Relaxed structures: Cs2LiSb

In Cs2LiSb, a fraction x of the Cs atoms was replaced by Rb. Every composition used one cell of 8 atoms with 4 of these sites, and the atoms and the lattice relaxed.

Cs2LiSb (Cmcm), relaxed in r2SCAN (VASP):
{"group": "Cmcm", "cell": {"a": 11.738, "b": 8.85, "c": 6.783}, "sites": [["Cs", "8g", 0.1664, 0.3611, 0.25], ["Li", "4a", 0, 0, 0], ["Sb", "4c", 0, 0.235, 0.75]]}

Cs2LiSb (Cmcm), relaxed in revTPSS (VASP):
{"group": "Cmcm", "cell": {"a": 11.759, "b": 8.808, "c": 6.798}, "sites": [["Cs", "8g", 0.1667, 0.3589, 0.25], ["Li", "4a", 0, 0, 0], ["Sb", "4c", 0, 0.2373, 0.75]]}

Cs3RbLi2Sb2 (Pm), relaxed in PBEsol (VASP):
{"group": "Pm", "cell": {"a": 7.042, "b": 6.567, "c": 7.33, "beta": 104.88}, "sites": [["Cs", "1a", 0.5351, 0, 0.1909], ["Cs", "1b", 0.4631, 0.5, 0.8081], ["Cs", "1b", 0.8011, 0.5, 0.4756], ["Li", "2c", 0, 0.2503, 0.0015], ["Rb", "1a", 0.1972, 0, 0.5221], ["Sb", "1a", 0.7666, 0, 0.7522], ["Sb", "1b", 0.2369, 0.5, 0.2482]]}

CsRbLiSb (P21/m), relaxed in revTPSS (VASP):
{"group": "P2_1/m", "cell": {"a": 6.85, "b": 6.601, "c": 7.647, "beta": 105.14}, "sites": [["Cs", "2e", 0.4499, 0.75, 0.8122], ["Li", "2a", 0, 0, 0], ["Rb", "2e", 0.2062, 0.25, 0.5143], ["Sb", "2e", 0.2207, 0.75, 0.2532]]}

CsRb3Li2Sb2 (Pm), relaxed in PBEsol (VASP):
{"group": "Pm", "cell": {"a": 6.902, "b": 6.465, "c": 7.224, "beta": 103.67}, "sites": [["Cs", "1a", 0.5408, 0, 0.1941], ["Li", "2c", 0.9986, 0.25, 0.9993], ["Rb", "1a", 0.1991, 0, 0.5252], ["Rb", "1b", 0.4626, 0.5, 0.8084], ["Rb", "1b", 0.8016, 0.5, 0.4764], ["Sb", "1a", 0.7613, 0, 0.7476], ["Sb", "1b", 0.2375, 0.5, 0.2497]]}

Rb2LiSb (Cmcm), relaxed in r2SCAN (VASP):
{"group": "Cmcm", "cell": {"a": 11.091, "b": 8.803, "c": 6.494}, "sites": [["Li", "4a", 0, 0, 0], ["Rb", "8g", 0.1671, 0.3652, 0.25], ["Sb", "4c", 0, 0.2428, 0.75]]}

Rb2LiSb (Cmcm), relaxed in PBEsol (VASP):
{"group": "Cmcm", "cell": {"a": 10.945, "b": 8.704, "c": 6.423}, "sites": [["Li", "4a", 0, 0, 0], ["Rb", "8g", 0.1683, 0.3639, 0.25], ["Sb", "4c", 0, 0.247, 0.75]]}
